Relaxed structures: R3m MoS2(0001) on P63mc BeO(0001)A

3 cells of MoS2(0001) on 4 of BeO(0001)A, with [1-100] along [11-20]; the film is strained by −2.3% and −2.3% in the plane and +1.3% along its normal. The learned potential PET-MAD placed the film on the substrate, for up to three pairs of terminations. DFT then relaxed up to 6 Å on each side of the interface, with the rest of the substrate held and the rest of the film rigid, and the same atoms of each slab alone.

The interface (36 Be, 12 Mo, 36 O and 24 S atoms), relaxed in r2SCAN+rVV10:
108
Lattice="5.3774 0 0 -2.6887 4.657 0 0 0 56" pbc="T T F"
Be -1.344 2.332 6.51
O 4.033 0.873 7.076
O -0.081 3.062 7.077
O 2.77 3.061 7.076
O 1.344 0.78 7.232
Be 1.344 3.884 7.466
Be 0.093 1.503 7.729
Be 2.596 1.503 7.727
Be -1.345 3.991 7.727
O 1.343 3.883 9.216
O -0.001 1.554 9.341
O 2.688 1.554 9.34
O -1.346 3.882 9.339
Be 4.032 0.769 9.838
Be 0.007 3.111 9.839
Be 2.68 3.111 9.839
Be 1.344 0.777 9.874
O 1.344 0.776 11.489
O 4.033 0.776 11.489
O 0 3.105 11.489
O 2.689 3.105 11.489
Be 0 1.552 12.023
Be 2.689 1.552 12.023
Be -1.344 3.881 12.023
Be 1.344 3.881 12.023
O 0 1.552 13.673
O 2.689 1.552 13.673
O -1.344 3.881 13.673
O 1.344 3.881 13.673
Be 1.344 0.776 14.206
Be 4.033 0.776 14.206
Be 0 3.105 14.206
Be 2.689 3.105 14.206
O 1.344 0.776 15.856
O 4.033 0.776 15.856
O 0 3.105 15.856
O 2.689 3.105 15.856
Be 0 1.552 16.389
Be 2.689 1.552 16.389
Be -1.344 3.881 16.389
Be 1.344 3.881 16.389
O 0 1.552 18.039
O 2.689 1.552 18.039
O -1.344 3.881 18.039
O 1.344 3.881 18.039
Be 1.344 0.776 18.572
Be 4.033 0.776 18.572
Be 0 3.105 18.572
Be 2.689 3.105 18.572
O 1.344 0.776 20.222
O 4.033 0.776 20.222
O 0 3.105 20.222
O 2.689 3.105 20.222
Be 0 1.552 20.755
Be 2.689 1.552 20.755
Be -1.344 3.881 20.755
Be 1.344 3.881 20.755
O 0.005 1.546 22.396
O 2.68 1.551 22.397
O -1.342 3.889 22.397
O 1.344 3.88 22.382
Be 1.344 0.776 22.868
Be 4.028 0.74 22.973
Be 0.033 3.118 22.974
Be 2.661 3.127 22.973
O 1.343 0.776 24.614
O 4.02 0.833 24.57
O -0.044 3.065 24.573
O 2.745 3.086 24.572
Be -0.044 1.562 24.786
Be 2.719 1.583 24.782
Be -1.332 3.838 24.788
S 4.894 0.833 27.694
S 2.195 2.375 27.693
S -0.497 3.94 27.693
Mo 1.301 0.831 29.279
Mo 3.99 2.383 29.272
Mo 1.301 3.935 29.264
S 4.883 0.828 30.849
S 2.198 2.386 30.85
S -0.488 3.932 30.849
S 3.092 0.835 33.964
S 0.404 2.387 33.964
S 3.092 3.939 33.964
Mo 4.885 0.835 35.54
Mo 2.196 2.387 35.54
Mo -0.493 3.939 35.54
S 3.092 0.835 37.115
S 0.404 2.387 37.115
S 3.092 3.939 37.115
S 1.3 0.835 40.25
S 3.989 2.387 40.25
S 1.3 3.939 40.25
Mo 3.092 0.835 41.826
Mo 0.404 2.387 41.826
Mo 3.092 3.939 41.826
S 1.3 0.835 43.401
S 3.989 2.387 43.401
S 1.3 3.939 43.401
S 4.873 0.838 46.435
S 2.184 2.39 46.435
S -0.505 3.943 46.435
Mo 1.289 0.835 48.009
Mo 3.977 2.387 48.009
Mo 1.289 3.94 48.009
S 4.874 0.836 49.585
S 2.185 2.388 49.585
S -0.503 3.941 49.585

The strained slab of R3m MoS2(0001) alone (12 Mo and 24 S atoms), relaxed in r2SCAN+rVV10:
36
Lattice="5.3774 0 0 -2.6887 4.657 0 0 0 35.84" pbc="T T F"
S 4.875 0.846 7.014
S 2.186 2.398 7.013
S -0.503 3.95 7.014
Mo 1.289 0.845 8.589
Mo 3.978 2.397 8.589
Mo 1.29 3.949 8.589
S 4.873 0.847 10.163
S 2.184 2.4 10.163
S -0.504 3.951 10.163
S 3.081 0.852 13.206
S 0.392 2.405 13.206
S 3.081 3.957 13.206
Mo 4.874 0.852 14.781
Mo 2.185 2.405 14.781
Mo -0.504 3.957 14.781
S 3.081 0.852 16.357
S 0.392 2.405 16.357
S 3.081 3.957 16.357
S 1.289 0.852 19.491
S 3.977 2.405 19.491
S 1.289 3.957 19.491
Mo 3.081 0.852 21.067
Mo 0.392 2.405 21.067
Mo 3.081 3.957 21.067
S 1.289 0.852 22.642
S 3.977 2.405 22.642
S 1.289 3.957 22.642
S 4.862 0.856 25.676
S 2.173 2.408 25.676
S -0.516 3.96 25.676
Mo 1.277 0.853 27.25
Mo 3.966 2.405 27.25
Mo 1.277 3.957 27.25
S 4.863 0.854 28.827
S 2.174 2.406 28.827
S -0.515 3.958 28.827

The interface (36 Be, 12 Mo, 36 O and 24 S atoms), relaxed in r2SCAN+rVV10:
108
Lattice="5.3774 0 0 -2.6887 4.657 0 0 0 57.6" pbc="T T F"
O 1.344 0.777 7.249
O -0.002 3.108 7.249
O 2.69 3.108 7.248
Be -1.345 3.884 7.653
Be 0.241 1.694 7.769
Be 2.448 1.693 7.766
Be 1.344 3.609 7.764
O -0.014 1.545 9.345
O 2.703 1.545 9.345
O 1.344 3.898 9.344
O -1.345 3.882 9.394
Be 1.344 0.745 9.902
Be 4.033 0.777 9.899
Be -0.028 3.122 9.902
Be 2.716 3.122 9.902
O 1.344 0.776 11.537
O 4.033 0.776 11.537
O 0 3.105 11.537
O 2.689 3.105 11.537
Be 0 1.552 12.07
Be 2.689 1.552 12.07
Be -1.344 3.881 12.07
Be 1.344 3.881 12.07
O 0 1.552 13.72
O 2.689 1.552 13.72
O -1.344 3.881 13.72
O 1.344 3.881 13.72
Be 1.344 0.776 14.253
Be 4.033 0.776 14.253
Be 0 3.105 14.253
Be 2.689 3.105 14.253
O 1.344 0.776 15.903
O 4.033 0.776 15.903
O 0 3.105 15.903
O 2.689 3.105 15.903
Be 0 1.552 16.436
Be 2.689 1.552 16.436
Be -1.344 3.881 16.436
Be 1.344 3.881 16.436
O 0 1.552 18.086
O 2.689 1.552 18.086
O -1.344 3.881 18.086
O 1.344 3.881 18.086
Be 1.344 0.776 18.619
Be 4.033 0.776 18.619
Be 0 3.105 18.619
Be 2.689 3.105 18.619
O 1.344 0.776 20.27
O 4.033 0.776 20.27
O 0 3.105 20.27
O 2.689 3.105 20.27
Be 0 1.552 20.802
Be 2.689 1.552 20.802
Be -1.344 3.881 20.802
Be 1.344 3.881 20.802
O -1.343 3.882 22.412
O -0.015 1.544 22.454
O 2.705 1.544 22.455
O 1.345 3.9 22.454
Be 1.345 0.792 22.941
Be 0.015 3.098 22.939
Be 2.677 3.098 22.94
Be 4.034 0.777 23.133
O 1.346 0.735 24.546
O -0.035 3.127 24.543
O 2.727 3.128 24.544
Be -1.342 3.882 24.738
O 4.036 0.779 24.99
Be 0.195 1.665 25.313
Be 2.499 1.666 25.313
Be 1.346 3.662 25.312
O 1.347 2.333 26.286
S 0.466 0.798 28.623
S 3.175 2.365 28.621
S 0.465 3.929 28.624
Mo 2.263 0.815 30.199
Mo -0.421 2.363 30.199
Mo 2.263 3.913 30.2
S 0.471 0.809 31.777
S 3.164 2.364 31.777
S 0.471 3.919 31.777
S 4.058 0.814 34.892
S 1.369 2.366 34.892
S -1.319 3.918 34.892
Mo 0.473 0.814 36.468
Mo 3.162 2.366 36.468
Mo 0.473 3.918 36.468
S 4.058 0.814 38.043
S 1.369 2.366 38.043
S -1.319 3.918 38.043
S 2.266 0.814 41.178
S -0.423 2.366 41.178
S 2.266 3.918 41.178
Mo 4.058 0.814 42.753
Mo 1.369 2.366 42.753
Mo -1.319 3.918 42.753
S 2.266 0.814 44.328
S -0.423 2.366 44.328
S 2.266 3.918 44.328
S 0.461 0.817 47.363
S 3.15 2.369 47.363
S 0.461 3.922 47.363
Mo 2.254 0.814 48.937
Mo -0.435 2.366 48.937
Mo 2.254 3.919 48.937
S 0.462 0.815 50.513
S 3.151 2.367 50.513
S 0.462 3.92 50.513
